Relaxed structures from a DFT study of Ir(CH3C(O)CHC(CH2)O) adsorbed on Si-terminated IrSi(011) (axes b < a < c)

They can include metastable forms and reference structures, such as a clean host or a free molecule. Learned potentials proposed many of the starting structures, and made any amorphous part.

A slab (C5H6Ir49O2Si48), relaxed in rev-vdW-DF2 with the first 48 atoms held:
110
Lattice="13.176 0 0 -5.5698 11.9409 0 0 0 25" pbc="T T F"
Si 6.923 2.416 6
Si -0.296 2.818 6
Si 2.237 5.401 6
Si 8.194 5.803 6
Si -2.449 8.386 6
Si 3.507 8.788 6
Si 6.04 11.371 6
Si -1.179 11.774 6
Ir 0.398 0.6 6.788
Ir 4.62 2.107 6.788
Ir 8.888 3.585 6.788
Ir -0.066 5.092 6.788
Ir 4.201 6.571 6.788
Ir 8.423 8.078 6.788
Ir -0.485 9.556 6.788
Ir 3.737 11.063 6.788
Ir 6.696 0.194 7.05
Ir 10.963 1.672 7.05
Ir 2.009 3.179 7.05
Ir 6.277 4.657 7.05
Ir -2.677 6.164 7.05
Ir 1.59 7.643 7.05
Ir 5.812 9.15 7.05
Ir -3.096 10.628 7.05
Si 2.703 0.961 7.837
Si 8.66 1.364 7.837
Si 11.193 3.947 7.837
Si 3.973 4.349 7.837
Si 6.506 6.932 7.837
Si -0.713 7.334 7.837
Si 1.82 9.917 7.837
Si 7.777 10.319 7.837
Si 12.434 0.724 8.916
Si 5.215 1.126 8.916
Si 7.747 3.709 8.916
Si 0.528 4.111 8.916
Si 3.061 6.694 8.916
Si 9.018 7.096 8.916
Si -1.625 9.68 8.916
Si 4.331 10.082 8.916
Ir 10.131 0.415 9.704
Ir 1.222 1.894 9.704
Ir 5.444 3.401 9.704
Ir 9.712 4.879 9.704
Ir 0.758 6.386 9.704
Ir 5.025 7.864 9.704
Ir -3.929 9.371 9.704
Ir 0.339 10.849 9.704
Ir 3.318 0.02 9.941
Ir 7.514 1.508 9.863
Ir -1.381 2.973 9.921
Ir 2.844 4.501 9.92
Ir 7.109 5.959 9.935
Ir -1.845 7.475 9.918
Ir 2.422 8.928 9.907
Ir 6.639 10.467 9.911
Si -1.175 5.256 10.749
Si 7.312 8.251 10.728
Si 2.656 11.214 10.659
Si -4.569 11.618 10.737
Si 3.49 2.311 10.75
Si 9.508 2.632 10.752
Si 4.844 5.608 10.789
Si 0.136 8.606 10.764
Si 6.124 2.495 11.774
Si 0.076 2.136 11.899
Si 8.605 5.117 11.875
Si 1.444 5.471 11.886
Si 3.901 8.073 11.88
Si -3.23 8.449 11.89
Si -0.786 10.998 11.871
Si 5.204 11.468 11.93
Ir 6.806 0.248 12.356
Ir 10.933 1.819 12.642
Ir 2.179 3.248 12.622
Ir -2.526 6.245 12.603
Ir 1.596 7.813 12.6
Ir 5.936 9.225 12.557
Ir -3.109 10.787 12.565
Ir 4.203 1.23 12.714
Ir 6.33 4.782 12.679
Ir 3.266 10.268 12.706
Ir 8.372 2.868 12.826
Ir -0.49 4.321 12.806
Ir 3.678 5.84 12.822
Ir 7.985 7.302 12.774
Ir -0.995 8.845 12.821
Ir 7.464 11.833 12.799
Si 1.862 1.033 13.408
Si 10.344 4.027 13.431
Si -0.264 6.599 13.444
Si 5.666 6.995 13.419
Si 8.195 9.582 13.391
Si 8.94 0.587 13.576
Si 1.012 10.023 13.607
Si 4.229 3.714 13.76
Ir 6.032 2.413 14.212
O 5.834 0.716 15.489
C 8.238 0.532 15.598
C 1.077 10.46 15.558
C 1.291 11.91 15.58
O 7.52 2.822 15.731
H 1.888 9.864 15.995
H 0.094 10.189 15.964
C 8.327 1.917 16.076
H 3.383 11.802 16.092
H 10.413 2.168 16.331
C 9.492 2.307 16.928
H 9.413 3.358 17.228
H 9.576 1.658 17.812

A slab (C5H6Ir49O2Si48), relaxed in rev-vdW-DF2 with the first 48 atoms held:
110
Lattice="13.176 0 0 -5.5698 11.9409 0 0 0 25" pbc="T T F"
Si 6.923 2.416 6
Si -0.296 2.818 6
Si 2.237 5.401 6
Si 8.194 5.803 6
Si -2.449 8.386 6
Si 3.507 8.788 6
Si 6.04 11.371 6
Si -1.179 11.774 6
Ir 0.398 0.6 6.788
Ir 4.62 2.107 6.788
Ir 8.888 3.585 6.788
Ir -0.066 5.092 6.788
Ir 4.201 6.571 6.788
Ir 8.423 8.078 6.788
Ir -0.485 9.556 6.788
Ir 3.737 11.063 6.788
Ir 6.696 0.194 7.05
Ir 10.963 1.672 7.05
Ir 2.009 3.179 7.05
Ir 6.277 4.657 7.05
Ir -2.677 6.164 7.05
Ir 1.59 7.643 7.05
Ir 5.812 9.15 7.05
Ir -3.096 10.628 7.05
Si 2.703 0.961 7.837
Si 8.66 1.364 7.837
Si 11.193 3.947 7.837
Si 3.973 4.349 7.837
Si 6.506 6.932 7.837
Si -0.713 7.334 7.837
Si 1.82 9.917 7.837
Si 7.777 10.319 7.837
Si 12.434 0.724 8.916
Si 5.215 1.126 8.916
Si 7.747 3.709 8.916
Si 0.528 4.111 8.916
Si 3.061 6.694 8.916
Si 9.018 7.096 8.916
Si -1.625 9.68 8.916
Si 4.331 10.082 8.916
Ir 10.131 0.415 9.704
Ir 1.222 1.894 9.704
Ir 5.444 3.401 9.704
Ir 9.712 4.879 9.704
Ir 0.758 6.386 9.704
Ir 5.025 7.864 9.704
Ir -3.929 9.371 9.704
Ir 0.339 10.849 9.704
Ir 7.534 1.519 9.928
Ir -1.384 2.972 9.945
Ir 2.842 4.49 9.919
Ir 7.112 5.949 9.908
Ir -1.851 7.48 9.913
Ir 2.44 8.987 9.944
Ir 6.635 10.457 9.878
Ir -2.258 11.933 9.893
Si 3.521 2.268 10.749
Si -1.188 5.269 10.731
Si 7.349 8.218 10.718
Si 0.123 8.632 10.724
Si -4.564 11.605 10.728
Si 9.529 2.627 10.805
Si 4.849 5.61 10.756
Si 2.606 11.272 10.773
Si 3.917 8.023 11.843
Si 5.264 11.465 11.758
Si 0.108 2.124 11.893
Si 6.149 2.522 11.897
Si 8.573 5.141 11.9
Si 1.435 5.454 11.882
Si -3.289 8.477 11.934
Si -0.751 11.111 11.88
Ir 5.942 9.238 12.427
Ir -3.079 10.825 12.503
Ir 2.157 3.246 12.592
Ir -2.552 6.257 12.581
Ir 1.582 7.801 12.553
Ir 6.894 0.279 12.657
Ir 11.029 1.776 12.745
Ir 6.286 4.867 12.659
Ir 3.321 10.16 12.735
Ir 4.218 1.346 12.807
Ir 8.38 2.876 12.846
Ir -0.517 4.312 12.774
Ir 3.664 5.847 12.757
Ir 7.943 7.335 12.811
Ir -1.015 8.861 12.776
Ir 7.506 11.805 12.866
Si 1.876 1.028 13.431
Si 4.418 3.628 13.44
Si 10.348 4.035 13.424
Si -0.287 6.605 13.385
Si 0.987 9.989 13.413
Si 5.597 7.09 13.62
Si 8.23 9.603 13.608
Si 8.894 0.773 13.841
Ir 5.14 11.373 14.172
H 3.926 8.067 15.194
O 8.548 9.687 15.278
C 4.947 7.708 15.397
O 5.675 10.003 15.644
C 5.856 8.756 15.868
H 4.939 6.835 16.065
H -3.012 7.708 16.054
C 8.322 8.754 16.221
C 7.07 8.311 16.527
C -3.608 8.214 16.834
H 6.988 7.443 17.183
H -2.996 9.047 17.212
H 9.358 7.51 17.648

A slab (C5H6Ir49O2Si48), relaxed in rev-vdW-DF2 with the first 48 atoms held:
110
Lattice="13.176 0 0 -5.5698 11.9409 0 0 0 25" pbc="T T F"
Si 6.923 2.416 6
Si -0.296 2.818 6
Si 2.237 5.401 6
Si 8.194 5.803 6
Si -2.449 8.386 6
Si 3.507 8.788 6
Si 6.04 11.371 6
Si -1.179 11.774 6
Ir 0.398 0.6 6.788
Ir 4.62 2.107 6.788
Ir 8.888 3.585 6.788
Ir -0.066 5.092 6.788
Ir 4.201 6.571 6.788
Ir 8.423 8.078 6.788
Ir -0.485 9.556 6.788
Ir 3.737 11.063 6.788
Ir 6.696 0.194 7.05
Ir 10.963 1.672 7.05
Ir 2.009 3.179 7.05
Ir 6.277 4.657 7.05
Ir -2.677 6.164 7.05
Ir 1.59 7.643 7.05
Ir 5.812 9.15 7.05
Ir -3.096 10.628 7.05
Si 2.703 0.961 7.837
Si 8.66 1.364 7.837
Si 11.193 3.947 7.837
Si 3.973 4.349 7.837
Si 6.506 6.932 7.837
Si -0.713 7.334 7.837
Si 1.82 9.917 7.837
Si 7.777 10.319 7.837
Si 12.434 0.724 8.916
Si 5.215 1.126 8.916
Si 7.747 3.709 8.916
Si 0.528 4.111 8.916
Si 3.061 6.694 8.916
Si 9.018 7.096 8.916
Si -1.625 9.68 8.916
Si 4.331 10.082 8.916
Ir 10.131 0.415 9.704
Ir 1.222 1.894 9.704
Ir 5.444 3.401 9.704
Ir 9.712 4.879 9.704
Ir 0.758 6.386 9.704
Ir 5.025 7.864 9.704
Ir -3.929 9.371 9.704
Ir 0.339 10.849 9.704
Ir 7.537 1.518 9.934
Ir -1.358 2.993 9.909
Ir 2.827 4.483 9.91
Ir 7.117 5.964 9.877
Ir -1.852 7.464 9.943
Ir 2.429 8.943 9.909
Ir 6.64 10.452 9.915
Ir -2.262 11.937 9.92
Si 9.566 2.645 10.703
Si 4.781 5.659 10.7
Si 0.141 8.614 10.738
Si 2.657 11.212 10.733
Si -4.564 11.612 10.744
Si 3.47 2.283 10.758
Si -1.208 5.269 10.794
Si 7.322 8.222 10.78
Si 6.021 2.434 11.83
Si 8.602 5.155 11.76
Si 0.122 2.149 11.885
Si 1.462 5.472 11.892
Si 3.915 8.094 11.913
Si -3.256 8.45 11.896
Si -0.807 11.064 11.879
Si 5.223 11.464 11.93
Ir 6.286 4.784 12.39
Ir 6.83 0.229 12.497
Ir 10.937 1.87 12.579
Ir 8.227 2.806 12.587
Ir 1.609 7.804 12.588
Ir 5.975 9.221 12.584
Ir -3.106 10.795 12.587
Ir 2.181 3.275 12.652
Ir 4.175 1.316 12.773
Ir -0.492 4.326 12.827
Ir 3.704 5.806 12.799
Ir -2.607 6.268 12.751
Ir -1.012 8.823 12.784
Ir 3.328 10.316 12.799
Ir 7.468 11.844 12.798
Ir 7.992 7.312 12.974
Si 1.844 1.061 13.444
Si -0.289 6.601 13.422
Si 5.666 6.965 13.431
Si 8.204 9.613 13.447
Si 0.97 10.002 13.39
Si 9.029 0.714 13.597
Si 4.49 3.592 13.637
Si 10.553 3.864 13.756
Ir 8.589 4.909 14.156
O 8.829 0.951 15.292
C 5.2 3.562 15.472
O 7.628 3.616 15.475
C 6.552 2.944 15.625
H 5.242 4.626 15.75
H 2.332 10.517 15.939
C 7.702 0.704 15.979
C 6.636 1.571 16.061
H 4.467 3.034 16.1
H 5.74 1.168 16.535
C 2.121 11.321 16.667
H 1.175 11.122 17.183
H 2.947 11.294 17.397

A slab (C5H6Ir49O2Si48), relaxed in rev-vdW-DF2 with the first 48 atoms held:
110
Lattice="13.176 0 0 -5.5698 11.9409 0 0 0 25" pbc="T T F"
Si 6.923 2.416 6
Si -0.296 2.818 6
Si 2.237 5.401 6
Si 8.194 5.803 6
Si -2.449 8.386 6
Si 3.507 8.788 6
Si 6.04 11.371 6
Si -1.179 11.774 6
Ir 0.398 0.6 6.788
Ir 4.62 2.107 6.788
Ir 8.888 3.585 6.788
Ir -0.066 5.092 6.788
Ir 4.201 6.571 6.788
Ir 8.423 8.078 6.788
Ir -0.485 9.556 6.788
Ir 3.737 11.063 6.788
Ir 6.696 0.194 7.05
Ir 10.963 1.672 7.05
Ir 2.009 3.179 7.05
Ir 6.277 4.657 7.05
Ir -2.677 6.164 7.05
Ir 1.59 7.643 7.05
Ir 5.812 9.15 7.05
Ir -3.096 10.628 7.05
Si 2.703 0.961 7.837
Si 8.66 1.364 7.837
Si 11.193 3.947 7.837
Si 3.973 4.349 7.837
Si 6.506 6.932 7.837
Si -0.713 7.334 7.837
Si 1.82 9.917 7.837
Si 7.777 10.319 7.837
Si 12.434 0.724 8.916
Si 5.215 1.126 8.916
Si 7.747 3.709 8.916
Si 0.528 4.111 8.916
Si 3.061 6.694 8.916
Si 9.018 7.096 8.916
Si -1.625 9.68 8.916
Si 4.331 10.082 8.916
Ir 10.131 0.415 9.704
Ir 1.222 1.894 9.704
Ir 5.444 3.401 9.704
Ir 9.712 4.879 9.704
Ir 0.758 6.386 9.704
Ir 5.025 7.864 9.704
Ir -3.929 9.371 9.704
Ir 0.339 10.849 9.704
Ir 7.52 1.499 9.911
Ir -1.371 2.979 9.896
Ir 2.861 4.521 9.941
Ir 7.111 5.953 9.905
Ir -1.843 7.486 9.918
Ir 2.402 8.913 9.925
Ir 6.647 10.476 9.886
Ir -2.262 11.929 9.925
Si 3.503 2.278 10.741
Si 9.505 2.645 10.723
Si -1.179 5.265 10.734
Si 7.337 8.248 10.679
Si 2.62 11.222 10.717
Si 4.828 5.645 10.777
Si 0.128 8.611 10.782
Si -4.535 11.584 10.76
Si 3.836 8.072 11.798
Si 0.109 2.148 11.875
Si 6.117 2.446 11.881
Si 8.593 5.08 11.863
Si 1.415 5.516 11.882
Si -3.276 8.513 11.946
Si -0.811 11.089 11.901
Si 5.203 11.479 11.865
Ir 5.902 9.236 12.333
Ir 10.981 1.863 12.518
Ir 6.86 0.259 12.578
Ir 2.141 3.27 12.598
Ir 6.268 4.79 12.554
Ir -2.554 6.261 12.564
Ir 7.974 7.29 12.708
Ir -3.135 10.788 12.662
Ir 4.171 1.333 12.797
Ir 8.36 2.826 12.775
Ir -0.506 4.34 12.794
Ir 3.601 5.857 12.827
Ir 1.62 7.821 12.81
Ir -1.004 8.852 12.835
Ir 3.301 10.333 12.787
Ir 7.438 11.819 12.755
Si 1.809 1.044 13.423
Si 4.391 3.612 13.409
Si 10.329 4.02 13.39
Si -0.307 6.598 13.465
Si 0.951 10.049 13.481
Si 9.133 0.642 13.609
Si 7.976 9.571 13.641
Si 5.931 6.767 13.754
Ir 4.213 8.103 14.196
O 9.442 0.439 15.285
O 4.878 9.659 15.407
C 7.32 9.532 15.521
C 6.005 10.225 15.632
H 10.775 2.726 15.837
H 7.226 8.464 15.767
C 10.587 0.608 15.962
C 6.009 11.602 16.062
H 8.066 10.008 16.172
C 10.721 1.943 16.614
H 6.92 11.935 16.562
H 11.611 2.009 17.25
H 9.819 2.15 17.211

A slab (C5H6Ir49O2Si48), relaxed in rev-vdW-DF2 with the first 48 atoms held:
110
Lattice="13.176 0 0 -5.5698 11.9409 0 0 0 25" pbc="T T F"
Si 6.923 2.416 6
Si -0.296 2.818 6
Si 2.237 5.401 6
Si 8.194 5.803 6
Si -2.449 8.386 6
Si 3.507 8.788 6
Si 6.04 11.371 6
Si -1.179 11.774 6
Ir 0.398 0.6 6.788
Ir 4.62 2.107 6.788
Ir 8.888 3.585 6.788
Ir -0.066 5.092 6.788
Ir 4.201 6.571 6.788
Ir 8.423 8.078 6.788
Ir -0.485 9.556 6.788
Ir 3.737 11.063 6.788
Ir 6.696 0.194 7.05
Ir 10.963 1.672 7.05
Ir 2.009 3.179 7.05
Ir 6.277 4.657 7.05
Ir -2.677 6.164 7.05
Ir 1.59 7.643 7.05
Ir 5.812 9.15 7.05
Ir -3.096 10.628 7.05
Si 2.703 0.961 7.837
Si 8.66 1.364 7.837
Si 11.193 3.947 7.837
Si 3.973 4.349 7.837
Si 6.506 6.932 7.837
Si -0.713 7.334 7.837
Si 1.82 9.917 7.837
Si 7.777 10.319 7.837
Si 12.434 0.724 8.916
Si 5.215 1.126 8.916
Si 7.747 3.709 8.916
Si 0.528 4.111 8.916
Si 3.061 6.694 8.916
Si 9.018 7.096 8.916
Si -1.625 9.68 8.916
Si 4.331 10.082 8.916
Ir 10.131 0.415 9.704
Ir 1.222 1.894 9.704
Ir 5.444 3.401 9.704
Ir 9.712 4.879 9.704
Ir 0.758 6.386 9.704
Ir 5.025 7.864 9.704
Ir -3.929 9.371 9.704
Ir 0.339 10.849 9.704
Ir 7.522 1.52 9.88
Ir -1.38 2.973 9.917
Ir 2.832 4.494 9.907
Ir 7.112 5.954 9.897
Ir -1.843 7.479 9.925
Ir 2.427 8.936 9.927
Ir 6.639 10.458 9.911
Ir -2.273 11.916 9.906
Si 2.664 11.22 10.65
Si 3.498 2.281 10.711
Si 9.509 2.64 10.726
Si -1.179 5.259 10.744
Si 4.82 5.625 10.74
Si 7.318 8.233 10.728
Si -4.569 11.609 10.746
Si 0.139 8.604 10.779
Si 0.085 2.13 11.888
Si 6.067 2.497 11.869
Si 8.588 5.118 11.873
Si 1.436 5.478 11.896
Si 3.875 8.055 11.896
Si -3.245 8.449 11.892
Si -0.83 11.018 11.862
Si 5.209 11.428 11.893
Ir 6.77 0.219 12.294
Ir 6.292 4.814 12.544
Ir 5.924 9.207 12.543
Ir 10.945 1.82 12.595
Ir 2.152 3.246 12.563
Ir -2.548 6.231 12.607
Ir 1.58 7.807 12.642
Ir -3.121 10.791 12.592
Ir 4.164 1.305 12.699
Ir 3.227 10.27 12.747
Ir 8.327 2.832 12.751
Ir -0.512 4.316 12.798
Ir 3.672 5.788 12.795
Ir 7.976 7.302 12.795
Ir -1.013 8.843 12.837
Ir 7.455 11.825 12.802
Si 1.843 1.054 13.419
Si 10.312 3.998 13.416
Si -0.289 6.588 13.438
Si 5.642 6.971 13.417
Si 8.178 9.578 13.404
Si 9.079 0.601 13.474
Si 4.423 3.559 13.635
Si 0.949 10.03 13.584
Ir 1.773 11.854 14.845
O 5.744 1.104 15.333
C 4.699 3.214 15.536
C 5.863 2.31 15.801
H 3.765 2.715 15.843
H 4.797 4.163 16.081
O 8.295 0.757 16.519
C 6.988 2.772 16.499
H 6.976 3.805 16.841
C 8.077 1.972 16.887
H 10.097 2.539 17.27
C 9.131 2.539 17.798
H 8.894 3.557 18.127
H 9.247 1.886 18.676
